Relaxed surfaces of KAlTe2 (I4/mcm)

Miller indices refer to the conventional cell with roughly a = 8.6 Å, c = 6.7 Å. A slab's termination, or an adsorbate's site, needn't be the most stable one. Unless it was free, the lattice is the bulk crystal's, which may come from another functional.

A (110) slab (6 Al, 6 K and 12 Te atoms), relaxed in r2SCAN+rVV10:
24
Lattice="6.9271 0 0 3.4636 6.052 0 0 0 33.7159" pbc="T T F"
K 1.732 0 8.117
Te 6.927 3.026 8.763
Te 3.466 1.041 10.815
Al 5.202 3.014 10.793
Al 8.653 3.038 10.793
Te 3.461 5.011 10.815
Te 6.927 3.026 12.792
K 1.732 0 13.826
K 5.195 0 13.836
Te 3.464 3.026 14.856
Te 6.927 1.026 16.858
Al 1.733 3.026 16.858
Al 5.194 3.026 16.858
Te 6.927 5.026 16.858
Te 3.464 3.026 18.86
K 1.732 0 19.89
K 5.195 0 19.88
Te 6.927 3.026 20.924
Te 3.466 1.041 22.901
Al 5.202 3.014 22.923
Al 8.653 3.038 22.923
Te 3.461 5.011 22.901
Te 6.927 3.026 24.953
K 1.732 0 25.599

A (211) slab (8 Al, 8 K and 16 Te atoms), relaxed in r2SCAN+rVV10:
32
Lattice="6.973 0 0 1.8118 10.8607 0 0 0 27.2857" pbc="T T F"
K 6.388 4.321 7.747
Te 4.309 10.498 8.071
Te 7.798 7.623 8.338
Al 6.746 9.856 8.502
Te 2.739 4.043 8.597
Te 6.044 1.2 9.251
K 4.371 7.067 9.421
Al 3.439 1.664 9.473
Al 1.821 4.2 11.096
K 2.634 9.543 11.118
Te 6.189 4.592 11.371
Te 2.6 1.829 11.965
Te 6.13 9.04 12.01
Te 2.67 6.264 12.509
K 6.102 1.237 12.837
Al 7.039 6.67 12.764
K 4.404 3.756 14.448
Al 5.278 9.183 14.521
Te 2.674 9.589 14.776
Te 0.932 3.163 15.32
Te 6.187 6.813 15.276
Te 4.317 0.4 15.915
Al 1.711 0.792 16.19
K 2.71 6.31 16.168
Al 7.066 3.328 17.813
K 7.946 8.786 17.865
Te 4.461 3.792 18.035
Te 0.793 0.95 18.689
Al 5.571 5.997 18.783
Te 4.519 8.23 18.948
Te 1.035 5.355 19.215
K 4.117 0.671 19.538

A (411) slab (12 Al, 12 K and 24 Te atoms), relaxed in r2SCAN+rVV10:
48
Lattice="11.0108 0 0 3.2106 11.5881 0 0 0 27.4756" pbc="T T F"
Te 5.525 1.785 7.847
Te 1.095 1.227 8.058
K 11.286 4.974 8.277
Al 5.747 4.088 8.961
Te 7.738 5.55 9.141
Al 3.275 2.022 9.26
K 8.942 2.247 9.373
Te 4.281 8.64 9.643
Te 3.372 4.628 9.792
Te 10.941 7.9 10.08
Al 4.293 11.21 10.164
K 9.839 11.287 10.485
K 7.571 8.637 11.123
Al 13.193 8.76 11.194
Te 3.273 0.489 11.401
Te 13.144 11.362 11.708
Te 11.02 3.723 11.763
Te 6.589 2.803 12.141
K 5.452 6.261 12.219
Al 10.953 6.337 12.218
Al 8.805 3.803 13.199
K 3.277 3.747 13.284
Te 2.139 7.234 13.365
Te 8.753 6.4 13.681
Te 9.827 10.192 13.794
Te 5.429 9.358 14.111
K 1.081 1.257 14.191
Al 6.564 1.201 14.276
Te 8.78 2.2 15.334
Al 7.627 10.255 15.258
K 13.128 10.331 15.256
Te 4.349 1.281 15.713
Te 5.436 5.23 15.768
Te 12.096 4.515 16.074
Al 5.387 7.832 16.281
K 11.008 7.955 16.353
K 8.74 5.305 16.991
Al 3.276 5.382 17.312
Te 7.639 8.692 17.396
Te 0.986 0.375 17.683
Te 3.288 7.952 17.833
K 6.427 2.757 18.102
Al 1.083 2.982 18.216
Te 10.841 11.042 18.335
Al 9.622 0.916 18.515
K 4.083 0.03 19.199
Te 3.263 3.777 19.417
Te 9.843 3.219 19.629

A (100) slab (6 Al, 6 K and 12 Te atoms), relaxed in r2SCAN+rVV10:
24
Lattice="6.9271 0 0 0 8.5588 0 0 0 26.95" pbc="T T F"
Te 0 2.836 7.726
Te 3.464 5.722 7.726
Al 1.732 4.279 9.094
Al 5.195 4.279 9.094
K 1.732 0 9.294
K 5.195 0 9.294
Te 3.464 2.861 10.538
Te 0 5.697 10.538
Te 0 1.431 12.077
Te 3.464 7.128 12.077
Al 1.732 0 13.475
Al 5.195 0 13.475
K 1.732 4.279 13.475
K 5.195 4.279 13.475
Te 3.464 1.431 14.873
Te 0 7.128 14.873
Te 0 2.861 16.412
Te 3.464 5.697 16.412
K 1.732 0 17.656
K 5.195 0 17.656
Al 1.732 4.279 17.856
Al 5.195 4.279 17.856
Te 3.464 2.836 19.224
Te 0 5.722 19.224

A (312) slab (10 Al, 10 K and 20 Te atoms), relaxed in r2SCAN+rVV10:
40
Lattice="6.973 0 0 0.0914 17.0614 0 0 0 26.2231" pbc="T T F"
K 1.315 15.607 7.698
Te 0.852 12.188 8.299
Te 4.629 15.336 8.535
Te 2.564 1.793 8.903
Te 6.026 4.646 9.212
Al 5.818 13.183 9.303
Al 1.501 3.953 9.506
K 2.778 9.356 9.584
K 6.137 1.063 9.873
Te 6.151 8.846 10.644
Te 2.583 5.992 10.666
Al 6.944 6.362 10.989
Al 3.616 14.957 10.994
Te 1.021 15.258 11.316
Te 4.46 12.458 11.369
K 4.357 3.127 11.995
K 1 11.643 11.96
Te 0.917 2.46 12.732
Te 4.456 16.68 12.791
Al 5.308 8.488 13.115
Al 1.848 17.048 13.108
Te 2.7 8.856 13.432
Te 6.147 6.015 13.491
K 2.708 5.348 14.229
K 6.156 13.892 14.263
Te 6.135 10.278 14.907
Te 2.696 13.078 14.854
Al 0.121 2.112 15.234
Al 3.54 10.578 15.229
Te 4.482 2.482 15.557
Te 1.005 16.69 15.579
K 0.927 7.412 16.351
K 4.378 16.18 16.639
Al 5.563 4.522 16.717
Al 1.338 12.352 16.92
Te 1.038 3.829 17.011
Te 4.5 6.681 17.32
Te 2.527 10.199 17.688
Te 6.304 13.348 17.925
K 5.841 9.929 18.525

A (101) slab (6 Al, 6 K and 12 Te atoms), relaxed in r2SCAN+rVV10:
24
Lattice="6.973 0 0 1.7204 6.7574 0 0 0 29.9323" pbc="T T F"
Te 6.152 6.367 7.533
K 1.076 0.765 7.787
Te 2.589 3.875 8.721
Al 5.076 4.536 8.768
Te 6.096 2.944 10.526
K 7.844 6.176 10.808
Al 3.471 2.703 10.932
Te 2.599 0.259 11.36
Te 2.625 3.834 13.163
Al 1.763 1.372 13.625
K 6.131 4.778 13.62
Te 6.14 1.151 14.077
Te 2.645 0.257 15.855
Al 0.049 0.036 16.308
K 4.374 3.387 16.312
Te 7.88 4.332 16.77
Te 6.186 1.149 18.572
Al 7.034 5.463 19
K 2.662 1.99 19.124
Te 4.409 5.222 19.407
Al 5.43 3.63 21.165
Te 7.916 4.291 21.211
K 0.736 0.643 22.145
Te 4.354 1.799 22.399

A (201) slab (12 Al, 12 K and 24 Te atoms), relaxed in r2SCAN+rVV10:
48
Lattice="8.5588 0 0 0 16.2848 0 0 0 25.2501" pbc="T T F"
Te 2.829 5.134 7.768
Te 1.45 13.276 7.768
K 0.204 7.932 7.907
K 4.075 16.075 7.907
Te 1.112 1.49 8.128
Te 3.168 9.632 8.128
Al 3.829 7.325 8.644
Al 0.451 15.467 8.644
Te 5.716 2.229 9.612
Te 7.122 10.371 9.612
K 0.033 4.438 9.841
K 4.246 12.58 9.841
Al 4.238 4.369 9.883
Al 0.041 12.512 9.883
Te 5.733 6.566 10.208
Te 7.105 14.708 10.208
Te 1.387 7.411 11.409
Te 2.893 15.553 11.409
K 0.026 1.485 11.667
Al 4.284 1.508 11.707
K 4.253 9.628 11.667
Al 8.554 9.651 11.707
Te 2.852 3.706 12.025
Te 1.427 11.848 12.025
Te 7.132 4.436 13.225
Te 5.706 12.579 13.225
Al 0.004 6.634 13.543
Al 4.275 14.776 13.543
K 4.306 6.657 13.583
K 8.532 14.799 13.583
Te 5.666 0.731 13.841
Te 7.172 8.874 13.841
Te 1.454 1.577 15.042
Te 2.826 9.719 15.042
K 4.312 3.705 15.409
Al 8.517 3.773 15.367
K 8.526 11.847 15.409
Al 4.321 11.916 15.367
Te 1.436 5.914 15.638
Te 2.843 14.056 15.638
Al 8.108 0.818 16.606
Al 4.73 8.96 16.606
Te 5.391 6.652 17.123
Te 7.447 14.795 17.123
K 4.483 0.21 17.343
K 8.355 8.353 17.343
Te 7.109 3.009 17.482
Te 5.729 11.151 17.482

A (301) slab (8 Al, 8 K and 16 Te atoms), relaxed in r2SCAN+rVV10:
32
Lattice="8.5588 0 0 4.2794 11.2374 0 0 0 26.0918" pbc="T T F"
Te 7.005 2.242 7.806
K 8.642 10.611 8.287
Te 11.631 9.071 8.885
Te 9.982 5.389 9.008
Al 7.959 0.21 9.056
Al 8.54 3.325 9.699
K 4.238 3.122 9.842
Te 1.401 1.158 10.388
Te 7.096 8.509 10.452
Al 8.616 6.424 11.007
K 4.227 6.456 11.056
Te 5.665 0.507 11.738
Te 7.126 4.333 11.682
K 4.265 9.609 12.376
Al 8.54 9.581 12.367
Te 9.99 7.473 13.021
Te 2.848 3.765 13.071
K 8.573 1.628 13.716
Al 4.298 1.656 13.725
Te 5.712 6.904 14.41
Te 7.173 10.731 14.354
K 8.611 4.782 15.036
Al 4.222 4.813 15.085
Te 5.742 2.728 15.64
Te 11.437 10.079 15.704
K 8.6 8.116 16.249
Al 4.298 7.913 16.393
Al 4.879 11.028 17.035
Te 2.857 5.849 17.084
Te 1.207 2.166 17.206
K 4.197 0.627 17.805
Te 5.834 8.995 18.286

A (213) slab (12 Al, 12 K and 24 Te atoms), relaxed in r2SCAN+rVV10:
48
Lattice="6.973 0 0 1.7204 18.4031 0 0 0 27.4379" pbc="T T F"
Te 2.223 15.966 7.299
Te 6.061 5.527 7.938
K 2.636 6.639 7.949
Al 7.215 15.788 8.71
K 2.658 12.835 8.767
K 1.028 0.207 9.522
Te 7.769 9.546 9.527
Te 6.053 13.614 9.481
Al 5.048 4.087 9.646
Te 2.558 3.469 9.827
Te 6.093 17.644 10.112
Al 5.698 9.332 10.86
K 0.87 6.276 11.168
Al 5.229 15.408 11.231
Te 4.35 7.212 11.461
Te 2.644 15.314 11.7
Te 6.082 3.097 11.79
Te 4.387 11.17 12.111
K 7.924 12.155 12.13
Al 3.461 3.001 12.282
K 7.9 18.16 13.097
Te 2.623 0.75 13.341
Al 3.457 8.956 13.275
Te 0.866 8.881 13.73
Te 6.107 15.002 13.708
Te 2.63 4.729 14.097
Al 3.516 14.927 14.163
K 6.046 5.723 14.341
Al 1.791 2.478 15.156
K 6.022 11.728 15.308
Te 2.586 12.713 15.326
Te 6.144 2.383 15.648
Te 4.329 8.569 15.738
Te 2.623 16.671 15.977
Al 1.744 8.474 16.207
K 6.103 17.607 16.27
Al 8.248 14.551 16.578
Te 0.88 6.239 17.325
Te 2.695 2.011 17.61
Al 0.205 1.392 17.792
K 4.225 5.273 17.916
Te 6.177 14.337 17.911
Te 7.893 10.268 17.957
Al 6.731 8.095 18.728
K 4.315 11.048 18.671
K 4.337 17.244 19.489
Te 7.885 18.355 19.5
Te 4.75 7.917 20.139

A (112) slab (8 Al, 8 K and 16 Te atoms), relaxed in r2SCAN+rVV10:
32
Lattice="6.973 0 0 0 12.1039 0 0 0 27.5843" pbc="T T F"
K 0.93 12.041 7.44
Te 4.339 10.835 7.606
Te 5.942 2.935 8.444
Al 3.321 9.74 9.545
Al 3.902 2.956 9.807
Te 0.827 9.179 9.835
K 6.327 5.961 10.206
K 6.095 0.066 10.654
Te 2.587 0.984 10.832
Te 2.711 5.013 10.799
Te 4.356 9.109 11.824
Al 1.765 3.038 12.31
Al 1.737 9.105 12.328
Te 6.15 3.038 12.775
K 4.436 6.046 13.708
Te 0.902 7.054 13.738
Te 0.91 11.102 13.847
K 4.349 0.006 13.877
Te 2.635 3.014 14.809
Al 0.047 3.014 15.275
Al 0.075 9.051 15.257
Te 4.428 9.047 15.761
Te 6.074 1.039 16.785
Te 6.198 5.068 16.753
K 2.69 5.986 16.93
K 2.457 0.091 17.378
Te 0.985 8.977 17.75
Al 4.883 3.096 17.777
Al 5.464 8.416 18.04
Te 2.843 3.117 19.141
Te 4.446 7.321 19.979
K 0.882 6.115 20.145

A (501) slab (14 Al, 14 K and 28 Te atoms), relaxed in r2SCAN+rVV10:
56
Lattice="8.5588 0 0 4.2794 17.8387 0 0 0 28.2792" pbc="T T F"
Te 5.798 0.457 7.792
Te 2.842 3.772 8.553
K 4.183 15.445 8.647
Al 9.164 16.463 9.349
Te 5.758 7.08 9.399
Al 4.269 1.804 9.51
Te 9.741 14.077 9.501
K 8.594 1.569 9.652
Te 2.844 10.396 10.186
Al 4.301 5.096 10.324
K 8.567 5.014 10.523
Te 7.15 17.593 10.514
Al 4.303 8.426 11.144
Te 5.726 13.721 11.121
Te 5.712 3.07 11.322
K 8.568 8.404 11.363
Te 11.426 17.11 11.905
Al 4.206 11.734 11.986
Te 2.873 6.405 12.133
K 8.605 11.814 12.052
Te 1.433 2.679 12.795
Al 4.281 15.061 12.852
K 8.565 15.094 12.902
Te 5.7 9.77 12.956
K 4.287 0.641 13.74
Al 8.549 0.652 13.701
Te 7.157 6.051 13.654
Te 11.401 13.08 13.833
Te 9.996 9.43 14.446
K 4.272 4.031 14.54
Al 8.569 4.02 14.578
Te 5.681 16.459 14.625
Te 7.138 12.741 15.323
K 4.273 7.416 15.377
Al 8.557 7.45 15.427
Te 7.125 1.992 15.484
Te 9.965 16.105 16.146
K 4.233 10.696 16.227
Al 8.632 10.776 16.293
Te 1.412 5.401 16.374
K 4.27 14.106 16.916
Te 2.847 1.602 16.957
Al 8.535 14.085 17.135
Te 7.112 8.79 17.158
Te 5.688 4.917 17.765
K 4.271 17.496 17.757
Al 8.538 17.415 17.955
Te 9.995 12.114 18.093
K 8.524 3.103 18.628
Al 4.289 2.867 18.769
Te 3.097 8.433 18.778
Al 3.674 6.047 18.93
Te 7.08 15.431 18.88
K 8.655 7.066 19.632
Te 5.717 0.9 19.726
Te 2.761 4.214 20.487

A (213) slab (12 Al, 12 K and 24 Te atoms), relaxed in r2SCAN+rVV10 with the first 16 atoms held:
48
Lattice="6.973 0 0 1.7204 18.4031 0 0 0 26.4343" pbc="T T F"
K 0.86 6.216 11.734
Al 5.207 15.418 11.734
Te 4.347 7.226 11.902
Te 6.084 3.068 12.221
Te 2.609 15.335 12.236
Te 4.347 11.177 12.556
Al 3.486 2.985 12.723
K 7.833 12.187 12.723
Al 3.486 8.956 13.711
K 7.833 18.158 13.711
Te 2.626 0.765 13.879
Te 0.889 8.873 14.213
Te 6.084 15.01 14.198
Te 2.626 4.715 14.533
K 6.113 5.725 14.7
Al 3.486 14.927 14.7
K 2.674 0.771 7.506
Te 6.06 1.73 7.9
Te 2.422 16.062 7.977
Te 6.345 5.571 8.21
Te 4.212 9.576 8.266
K 2.866 6.352 8.423
Al 6.236 8.063 8.626
K 2.808 12.833 9.261
Al 7.354 15.859 9.325
Al 5.273 3.273 9.709
Te 6.162 13.662 9.966
Te 2.665 3.375 10.232
Te 7.753 9.386 10.216
K 0.834 0.248 10.578
Te 6.029 17.662 10.617
Al 5.125 9.474 10.799
Al 1.848 2.467 15.635
Te 2.664 12.683 15.817
K 6.139 11.694 15.857
Te 6.193 2.555 16.218
Te 4.308 8.567 16.202
Te 2.531 16.683 16.468
Al 1.7 8.668 16.725
Al 8.312 14.485 17.109
K 5.885 17.512 17.173
Al 0.737 3.878 17.808
K 4.107 5.589 18.012
Te 2.761 2.366 18.168
Te 0.628 6.37 18.224
Te 7.886 10.211 18.535
Te 6.271 14.283 18.458
K 4.299 11.17 18.928
